Relaxed structures: Fd-3m LaNi2(111) on Fm-3m TiC(100)

5 cells of LaNi2(111) on 12 of TiC(100), with [1-21] along [001]; the film is strained by +0.9% and −2.9% in the plane and +1.2% along its normal. The learned potential PET-MAD placed the film on the substrate, for up to three pairs of terminations. DFT then relaxed up to 6 Å on each side of the interface, with the rest of the substrate held and the rest of the film rigid, and the same atoms of each slab alone.

The interface (72 C, 30 La, 60 Ni and 72 Ti atoms), relaxed in r2SCAN+rVV10:
234
Lattice="6.1178 6.1178 0 -12.2356 6.1178 0 0 0 38.4" pbc="T T F"
C -0.001 0 6.733
C -6.119 3.059 6.733
C -3.06 3.059 6.733
C -0.001 3.059 6.733
C 3.058 3.059 6.733
C -9.178 6.118 6.733
C -6.119 6.118 6.733
C -3.06 6.118 6.733
C -0.001 6.118 6.733
C 3.058 6.118 6.733
C -6.119 9.177 6.733
C -3.06 9.177 6.733
Ti -1.531 1.53 6.833
Ti 1.528 1.53 6.833
Ti -7.649 4.589 6.833
Ti -4.59 4.589 6.833
Ti -1.531 4.589 6.833
Ti 1.528 4.589 6.833
Ti 4.587 4.589 6.833
Ti -7.649 7.648 6.833
Ti -4.59 7.648 6.833
Ti -1.531 7.648 6.833
Ti 1.528 7.648 6.833
Ti -4.59 10.707 6.833
Ti -0.001 0.002 8.922
C -1.531 1.529 8.906
C 1.528 1.529 8.906
Ti -6.119 3.061 8.922
Ti -3.06 3.061 8.922
Ti -0.001 3.061 8.922
Ti 3.058 3.061 8.922
C -7.649 4.588 8.906
C -4.59 4.588 8.906
C -1.531 4.588 8.906
C 1.528 4.588 8.906
C 4.586 4.588 8.906
Ti -9.178 6.12 8.922
Ti -6.119 6.12 8.922
Ti -3.06 6.12 8.922
Ti -0.001 6.12 8.922
Ti 3.058 6.12 8.922
C -7.649 7.647 8.906
C -4.59 7.647 8.906
C -1.531 7.647 8.906
C 1.528 7.647 8.906
Ti -6.119 9.178 8.922
Ti -3.06 9.178 8.922
C -4.59 10.706 8.906
Ti -1.53 1.532 11.067
Ti 1.528 1.532 11.067
C -3.059 3.058 11.059
C 0 3.058 11.059
C 3.059 3.058 11.059
Ti -7.648 4.591 11.067
Ti -4.589 4.591 11.067
Ti -1.53 4.591 11.067
Ti 1.528 4.591 11.067
Ti 4.587 4.591 11.067
C -9.177 6.117 11.059
C -6.118 6.117 11.059
C -3.059 6.117 11.059
C 0 6.117 11.059
C 3.059 6.117 11.059
C 6.117 6.117 11.059
Ti -7.648 7.65 11.067
Ti -4.589 7.649 11.067
Ti -1.53 7.65 11.067
Ti 1.528 7.649 11.067
C -6.118 9.176 11.059
C -3.059 9.176 11.059
C 0 9.176 11.059
Ti -4.589 10.708 11.067
Ti 0 -0.001 13.215
C -1.532 1.528 13.244
C 1.523 1.528 13.232
Ti -3.061 3.057 13.211
Ti -0.004 3.058 13.213
Ti 3.055 3.059 13.211
C -7.647 4.591 13.235
C -4.591 4.591 13.235
C -1.533 4.588 13.228
C 1.525 4.589 13.243
C 4.586 4.587 13.228
Ti -9.181 6.116 13.215
Ti -6.118 6.12 13.212
Ti -3.059 6.123 13.207
Ti -0.003 6.12 13.214
Ti 3.055 6.117 13.213
C -7.647 7.647 13.235
C 1.527 7.643 13.231
C -4.587 7.651 13.231
C -1.527 7.652 13.236
Ti -6.114 9.179 13.208
Ti -3.058 9.181 13.216
Ti -0.004 9.175 13.215
C -4.586 10.711 13.236
Ti -4.599 4.591 15.334
Ti -1.536 4.585 15.342
Ti 4.582 4.586 15.343
Ti -7.648 7.639 15.334
Ti -1.538 1.525 15.35
Ti 1.516 1.529 15.356
C -3.067 3.048 15.383
C -6.115 3.065 15.411
C -0.012 3.062 15.418
C 3.045 3.054 15.382
Ti -7.639 4.599 15.357
Ti 1.522 4.583 15.351
C -9.174 6.124 15.412
C -6.118 6.121 15.421
C -3.064 6.128 15.367
C -0.005 6.111 15.405
C 3.059 6.109 15.418
C 6.108 6.117 15.405
Ti 1.525 7.637 15.356
Ti -4.583 7.655 15.351
Ti -1.526 7.662 15.359
C -6.111 9.174 15.368
C -3.054 9.185 15.4
Ti -4.577 10.712 15.36
Ti -3.085 3.051 17.411
Ti -3.071 6.132 17.366
Ti -0.042 6.105 17.442
Ti -9.188 9.154 17.41
Ti -6.108 9.166 17.367
Ti -6.135 12.198 17.444
Ti -6.087 3.062 17.46
Ti -0.047 3.092 17.468
Ti -6.105 6.133 17.491
Ti 3.086 6.075 17.468
Ti -9.178 6.154 17.46
Ti -3.054 9.186 17.454
C 1.513 1.526 17.582
C -7.632 4.607 17.623
C -4.565 4.587 17.633
C -1.578 4.603 17.57
C 1.523 7.633 17.579
C -7.653 7.676 17.63
C -4.584 7.654 17.628
C -1.52 7.654 17.622
C -7.637 10.661 17.568
C -4.587 10.719 17.623
C -1.533 1.52 17.72
C 1.516 4.59 17.715
Ni -1.558 7.546 19.512
Ni -4.257 7.983 19.5
Ni -4.689 10.683 19.513
Ni -1.849 1.932 19.569
Ni 1.921 4.282 19.565
La 0.962 1.486 20.046
La -2.979 4.918 19.979
La 1.476 7.092 20.044
La -7.329 9.314 19.978
La -7.896 4.343 20.09
Ni -5.199 7.037 21.593
Ni -2.816 7.672 21.555
Ni -4.562 9.423 21.552
Ni -1.455 3.323 21.66
Ni 0.872 4.074 21.695
Ni 3.317 4.67 21.664
Ni -10.032 5.776 21.704
Ni -0.929 5.865 21.694
Ni 4.073 6.992 21.698
Ni -0.35 8.325 21.708
Ni -6.37 11.316 21.705
Ni -3.954 2.826 21.84
Ni -9.413 8.288 21.838
Ni -5.75 4.62 21.86
Ni -7.62 6.49 21.86
La 0.203 1.547 23.189
La -3.41 5.284 23.186
La 1.534 6.32 23.183
La -6.946 8.82 23.177
La -2.261 9.981 23.199
Ni -5.439 3.119 23.848
Ni -0.543 4.38 23.812
Ni 4.38 5.577 23.814
Ni -9.119 6.8 23.848
Ni -4.203 8.032 23.808
La -2.589 2.381 24.348
La 2.387 3.534 24.35
La -1.283 7.225 24.348
La -5.016 10.957 24.347
La -6.265 5.972 24.39
Ni -0.736 0.494 25.923
Ni -0.122 2.946 25.925
Ni -6.849 3.551 25.931
Ni -4.406 4.165 25.923
Ni -1.955 4.775 25.931
Ni -8.687 5.393 25.925
Ni 0.488 5.388 25.923
Ni 2.939 5.998 25.931
Ni -3.793 6.617 25.925
Ni -10.52 7.222 25.931
Ni -8.077 7.835 25.923
Ni 1.102 7.84 25.925
Ni -5.626 8.445 25.931
Ni -3.183 9.059 25.923
Ni -7.463 10.287 25.925
La -2.554 2.325 27.491
La 2.34 3.549 27.491
La -6.225 5.996 27.491
La -1.33 7.22 27.491
La -5.001 10.89 27.491
Ni 0.302 1.526 28.004
Ni -3.369 5.197 28.004
Ni 1.526 6.42 28.004
Ni -7.039 8.867 28.004
Ni -2.145 10.091 28.004
La -5.382 3.171 28.6
La -0.488 4.395 28.6
La 4.406 5.618 28.6
La -9.053 6.842 28.6
La -4.159 8.066 28.6
Ni -1.182 1.894 30.145
Ni -3.078 3.773 30.132
Ni 1.816 4.997 30.132
Ni -4.853 5.564 30.145
Ni -11.643 6.22 30.132
Ni 0.041 6.788 30.145
Ni -6.749 7.444 30.132
Ni -1.854 8.667 30.132
Ni -8.524 9.235 30.145
Ni -3.629 10.459 30.145
Ni 1.24 2.539 30.15
Ni -7.325 4.986 30.15
Ni -2.43 6.21 30.15
Ni 2.464 7.433 30.15
Ni -6.101 9.88 30.15
La -1.141 4.175 31.719
La 3.753 5.398 31.719
La -9.706 6.622 31.719
La -4.812 7.845 31.719
La 0.082 9.069 31.719

The strained slab of Fd-3m LaNi2(111) alone (30 La and 60 Ni atoms), relaxed in r2SCAN+rVV10:
90
Lattice="6.1178 6.1178 0 -12.2356 6.1178 0 0 0 25.6" pbc="T T F"
La -2.508 4.926 6.531
La -7.266 9.507 6.627
La 0.377 1.491 6.782
La 1.551 6.478 6.784
Ni -2.514 2.385 6.947
Ni 2.311 3.617 6.928
Ni -3.909 8.333 6.878
La -2.107 10.137 6.87
Ni -1.644 7.173 6.966
Ni -5.046 10.598 6.956
Ni -5.263 7.024 8.64
Ni -4.076 2.742 8.698
Ni 0.879 4.011 8.733
Ni -10.127 5.824 8.691
Ni -7.703 6.378 8.734
Ni 4.008 7.003 8.713
Ni -9.503 8.193 8.693
Ni -0.314 8.241 8.691
Ni -6.462 11.392 8.733
Ni -1.451 3.345 8.801
Ni -5.911 4.556 8.751
Ni 3.344 4.655 8.773
Ni -0.831 5.786 8.75
Ni -2.862 7.651 8.882
Ni -4.612 9.393 8.881
La -3.468 5.179 9.977
La -7.077 8.784 10.052
La 0.299 1.53 10.214
La 1.528 6.431 10.209
La -2.165 10.09 10.24
Ni -5.44 3.137 10.835
Ni -9.114 6.811 10.833
Ni -0.512 4.398 10.863
Ni 4.383 5.62 10.852
Ni -4.21 8.036 10.914
La -2.56 2.419 11.358
La 2.39 3.578 11.363
La -6.194 6.039 11.356
La -1.356 7.203 11.36
La -5.042 10.894 11.362
Ni -0.719 0.511 12.941
Ni -0.105 2.963 12.942
Ni -6.833 3.568 12.948
Ni -4.39 4.182 12.941
Ni -1.938 4.792 12.948
Ni -8.67 5.41 12.942
Ni 0.505 5.405 12.941
Ni 2.956 6.016 12.948
Ni -3.776 6.634 12.942
Ni -10.503 7.239 12.948
Ni -8.06 7.852 12.941
Ni 1.118 7.857 12.942
Ni -5.609 8.463 12.948
Ni -3.166 9.076 12.941
Ni -7.447 10.304 12.942
La -2.537 2.342 14.508
La 2.357 3.566 14.508
La -6.208 6.013 14.508
La -1.314 7.237 14.508
La -4.984 10.907 14.508
Ni 0.319 1.543 15.022
Ni -3.352 5.214 15.022
Ni 1.542 6.437 15.022
Ni -7.023 8.884 15.022
Ni -2.128 10.108 15.022
La -5.366 3.188 15.617
La -0.471 4.412 15.617
La 4.423 5.636 15.617
La -9.036 6.859 15.617
La -4.142 8.083 15.617
Ni -3.061 3.79 17.15
Ni 1.833 5.014 17.15
Ni -11.626 6.237 17.15
Ni -6.732 7.461 17.15
Ni -1.838 8.684 17.15
Ni -1.166 1.911 17.163
Ni 1.257 2.556 17.168
Ni -7.308 5.003 17.168
Ni -4.836 5.581 17.163
Ni -2.414 6.227 17.168
Ni 0.058 6.805 17.163
Ni 2.48 7.45 17.168
Ni -8.507 9.252 17.163
Ni -6.085 9.897 17.168
Ni -3.613 10.476 17.163
La -1.125 4.192 18.736
La 3.77 5.415 18.736
La -9.689 6.639 18.736
La -4.795 7.862 18.736
La 0.099 9.086 18.736

The interface (72 C, 30 La, 60 Ni and 72 Ti atoms), relaxed in r2SCAN+rVV10:
234
Lattice="6.1178 6.1178 0 -12.2356 6.1178 0 0 0 40.32" pbc="T T F"
C -0.001 0 7.431
C -6.119 3.059 7.431
C -3.06 3.059 7.431
C -0.001 3.059 7.431
C 3.058 3.059 7.431
C -9.178 6.118 7.431
C -6.119 6.118 7.431
C -3.06 6.118 7.431
C -0.001 6.118 7.431
C 3.058 6.118 7.431
C -6.119 9.177 7.431
C -3.06 9.177 7.431
Ti -1.531 1.53 7.532
Ti 1.528 1.53 7.532
Ti -7.649 4.589 7.532
Ti -4.59 4.589 7.532
Ti -1.531 4.589 7.532
Ti 1.528 4.589 7.532
Ti 4.587 4.589 7.532
Ti -7.649 7.648 7.532
Ti -4.59 7.648 7.532
Ti -1.531 7.648 7.532
Ti 1.528 7.648 7.532
Ti -4.59 10.707 7.532
Ti -0.001 0.002 9.621
C -1.531 1.529 9.604
C 1.528 1.529 9.604
Ti -6.119 3.061 9.621
Ti -3.06 3.061 9.621
Ti -0.001 3.061 9.621
Ti 3.058 3.061 9.621
C -7.649 4.588 9.604
C -4.59 4.588 9.604
C -1.531 4.588 9.604
C 1.528 4.588 9.604
C 4.586 4.588 9.604
Ti -9.178 6.12 9.621
Ti -6.119 6.12 9.621
Ti -3.06 6.12 9.621
Ti -0.001 6.12 9.621
Ti 3.058 6.12 9.621
C -7.649 7.647 9.604
C -4.59 7.647 9.604
C -1.531 7.647 9.604
C 1.528 7.647 9.604
Ti -6.119 9.178 9.621
Ti -3.06 9.178 9.621
C -4.59 10.706 9.604
Ti -1.53 1.532 11.765
Ti 1.528 1.532 11.765
C -3.059 3.058 11.758
C 0 3.058 11.758
C 3.059 3.058 11.758
Ti -7.648 4.591 11.765
Ti -4.589 4.591 11.765
Ti -1.53 4.591 11.765
Ti 1.528 4.591 11.765
Ti 4.587 4.591 11.765
C -9.177 6.117 11.758
C -6.118 6.117 11.758
C -3.059 6.117 11.758
C 0 6.117 11.758
C 3.059 6.117 11.758
C 6.117 6.117 11.758
Ti -7.648 7.65 11.765
Ti -4.589 7.649 11.765
Ti -1.53 7.65 11.765
Ti 1.528 7.649 11.765
C -6.118 9.176 11.758
C -3.059 9.176 11.758
C 0 9.176 11.758
Ti -4.589 10.708 11.765
Ti -0.001 0.001 13.902
C -1.531 1.532 13.933
C 1.532 1.534 13.936
Ti -6.116 3.061 13.911
Ti -3.059 3.059 13.911
Ti 0.002 3.063 13.91
Ti 3.058 3.061 13.915
C -7.644 4.593 13.936
C -4.59 4.59 13.94
C -1.53 4.59 13.937
C 1.529 4.589 13.941
C 4.584 4.587 13.936
Ti -9.173 6.123 13.912
Ti -6.118 6.118 13.915
Ti -3.061 6.117 13.91
Ti -0.002 6.12 13.912
Ti 3.056 6.117 13.911
C -7.647 7.649 13.943
C -4.591 7.646 13.936
C -1.529 7.647 13.934
C 1.529 7.649 13.936
Ti -6.123 9.173 13.913
Ti -3.06 9.177 13.903
C -4.589 10.707 13.923
Ti -1.525 1.527 16.032
Ti 1.538 1.538 16.046
Ti -7.643 4.598 16.048
Ti -1.529 4.59 16.05
Ti 4.581 4.58 16.048
Ti -4.598 7.643 16.049
Ti -1.534 7.653 16.036
Ti -4.589 10.706 16.022
C -6.118 3.062 16.109
C -3.053 3.055 16.102
C 0.002 3.062 16.11
C 3.058 3.061 16.132
Ti -4.587 4.588 16.05
Ti 1.528 4.591 16.052
C -12.233 6.117 16.06
C -9.172 6.126 16.108
C -6.117 6.118 16.129
C -3.062 6.118 16.111
C -0.005 6.124 16.108
C 3.057 6.117 16.11
Ti -7.648 7.649 16.064
Ti 1.529 7.647 16.051
C -6.125 9.171 16.111
C -3.061 9.18 16.069
Ti -3.031 3.032 18.13
Ti -0.006 3.056 18.146
Ti -3.057 6.123 18.145
Ti -0.027 6.146 18.14
Ti 3.066 6.125 18.147
Ti -3.086 9.206 18.071
Ti -0.003 9.175 18.144
Ti -6.093 12.212 18.053
Ti 3.048 3.07 18.192
Ti -9.201 6.098 18.159
Ti -6.106 6.106 18.184
Ti -6.097 9.201 18.167
C -4.589 10.71 18.231
C 1.513 1.515 18.327
C -7.662 4.578 18.322
C -1.531 4.589 18.314
C 4.603 4.608 18.327
C -4.574 7.664 18.325
C 1.53 7.652 18.31
C -1.519 1.519 18.357
C -4.583 4.583 18.376
C 1.522 4.596 18.382
C -7.647 7.649 18.411
C -1.539 7.658 18.362
La -0.732 0.741 20.79
La -2.205 8.322 20.822
La -4.157 4.156 20.886
La 1.167 4.938 20.902
La -7.637 7.572 20.953
Ni -2.117 2.031 22.695
Ni 0.328 2.633 22.679
Ni -6.373 3.208 22.676
Ni 2.763 3.246 22.669
Ni -1.484 4.463 22.687
Ni -8.209 5.075 22.714
Ni -5.767 5.66 22.679
Ni 3.388 5.662 22.67
Ni -3.343 6.279 22.678
Ni -10.044 6.903 22.713
Ni -0.857 6.888 22.688
Ni 1.576 7.52 22.681
Ni -5.183 8.099 22.678
Ni -7.021 9.939 22.675
Ni -4.547 10.557 22.701
La 5.887 6.186 24.032
La -2.81 8.768 24.059
La -3.919 3.788 24.15
La 0.915 5.082 24.166
La -7.607 7.507 24.174
Ni -1.071 3.025 24.775
Ni 3.792 4.237 24.768
Ni -9.639 5.476 24.771
Ni -4.765 6.679 24.772
Ni 0.143 7.927 24.773
La 1.755 2.195 25.321
La -6.795 4.638 25.325
La -1.917 5.942 25.328
La 3.072 7.083 25.33
La -5.561 9.563 25.351
Ni -0.676 1.598 26.873
Ni -4.961 2.817 26.872
Ni -2.509 3.427 26.88
Ni -0.066 4.041 26.872
Ni 2.385 4.651 26.88
Ni -4.347 5.269 26.873
Ni 4.828 5.264 26.872
Ni -11.074 5.874 26.88
Ni -8.631 6.488 26.872
Ni 0.547 6.493 26.873
Ni -6.18 7.098 26.88
Ni -3.737 7.711 26.872
Ni -1.286 8.321 26.88
Ni -8.018 8.94 26.873
Ni -3.123 10.163 26.873
La 1.771 2.202 28.462
La -6.794 4.649 28.462
La -1.899 5.872 28.462
La 2.995 7.096 28.462
La -5.57 9.543 28.462
Ni -0.256 0.176 28.931
Ni -3.927 3.847 28.931
Ni 0.968 5.071 28.931
Ni -7.597 7.518 28.931
Ni -2.703 8.741 28.931
La -1.057 3.044 29.591
La 3.837 4.267 29.591
La -9.622 5.491 29.591
La -4.728 6.714 29.591
La 0.167 7.938 29.591
Ni 0.761 1.196 31.045
Ni -3.523 2.496 31.043
Ni 1.371 3.72 31.043
Ni -5.279 4.251 31.041
Ni -2.91 4.867 31.045
Ni -0.385 5.475 31.041
Ni 1.985 6.091 31.045
Ni -7.194 6.167 31.043
Ni 4.509 6.698 31.041
Ni -2.3 7.39 31.043
Ni -8.95 7.922 31.041
Ni -6.58 8.538 31.045
Ni -4.056 9.145 31.041
Ni -1.686 9.761 31.045
Ni -5.97 11.061 31.043
Ni 1.85 2.277 32.826
Ni -6.715 4.725 32.826
Ni -1.821 5.948 32.826
Ni 3.073 7.172 32.826
Ni -5.492 9.619 32.826
La -1.049 3.069 32.912
La 3.845 4.293 32.912
La -9.614 5.516 32.912
La -4.72 6.74 32.912
La 0.175 7.963 32.912

The strained slab of Fd-3m LaNi2(111) alone (30 La and 60 Ni atoms), relaxed in r2SCAN+rVV10:
90
Lattice="6.1178 6.1178 0 -12.2356 6.1178 0 0 0 25.6" pbc="T T F"
La -0.605 0.893 6.85
La -4.276 4.564 6.85
La 0.619 5.787 6.85
La -7.946 8.234 6.85
La -3.052 9.458 6.85
Ni 0.327 2.747 8.446
Ni -8.238 5.194 8.446
Ni -3.343 6.418 8.446
Ni 1.551 7.641 8.446
Ni -7.014 10.088 8.446
Ni -2.15 2.143 8.458
Ni -6.416 3.317 8.468
Ni 2.745 3.367 8.458
Ni -1.521 4.541 8.468
Ni -5.82 5.814 8.458
Ni 3.373 5.764 8.468
Ni -10.086 6.988 8.468
Ni -0.926 7.038 8.458
Ni -5.192 8.212 8.468
Ni -4.597 10.708 8.458
La -0.255 0.175 10.002
La -3.925 3.846 10.002
La 0.969 5.069 10.002
La -7.596 7.516 10.002
La -2.702 8.74 10.002
Ni -1.051 3.041 10.584
Ni 3.843 4.265 10.584
Ni -9.616 5.488 10.584
Ni -4.721 6.712 10.584
Ni 0.173 7.936 10.584
La 1.827 2.235 11.132
La -6.738 4.683 11.132
La -1.844 5.906 11.132
La 3.05 7.13 11.132
La -5.514 9.577 11.132
Ni -0.635 1.641 12.688
Ni -4.919 2.86 12.686
Ni -2.468 3.47 12.694
Ni -0.025 4.084 12.686
Ni 2.426 4.694 12.694
Ni -4.306 5.312 12.688
Ni 4.869 5.307 12.686
Ni -11.033 5.917 12.694
Ni -8.59 6.531 12.686
Ni 0.589 6.536 12.688
Ni -6.139 7.141 12.694
Ni -3.696 7.754 12.686
Ni -1.245 8.364 12.694
Ni -7.976 8.983 12.688
Ni -3.082 10.206 12.688
La 1.812 2.245 14.276
La -6.753 4.692 14.276
La -1.858 5.915 14.276
La 3.036 7.139 14.276
La -5.529 9.586 14.276
Ni -0.215 0.219 14.745
Ni -3.885 3.89 14.745
Ni 1.009 5.114 14.745
Ni -7.556 7.561 14.745
Ni -2.662 8.784 14.745
La -1.016 3.087 15.406
La 3.878 4.31 15.406
La -9.581 5.534 15.406
La -4.686 6.757 15.406
La 0.208 7.981 15.406
Ni 0.802 1.24 16.859
Ni -3.482 2.539 16.858
Ni 1.412 3.763 16.858
Ni -5.238 4.294 16.855
Ni -2.868 4.91 16.859
Ni -0.344 5.518 16.855
Ni 2.026 6.134 16.859
Ni -7.153 6.21 16.858
Ni 4.551 6.741 16.855
Ni -2.258 7.433 16.858
Ni -8.909 7.965 16.855
Ni -6.539 8.581 16.859
Ni -4.014 9.188 16.855
Ni -1.645 9.805 16.859
Ni -5.929 11.104 16.858
Ni 1.891 2.321 18.641
Ni -6.674 4.768 18.641
Ni -1.78 5.991 18.641
Ni 3.115 7.215 18.641
Ni -5.45 9.662 18.641
La -1.008 3.112 18.726
La 3.887 4.336 18.726
La -9.572 5.559 18.726
La -4.678 6.783 18.726
La 0.216 8.006 18.726
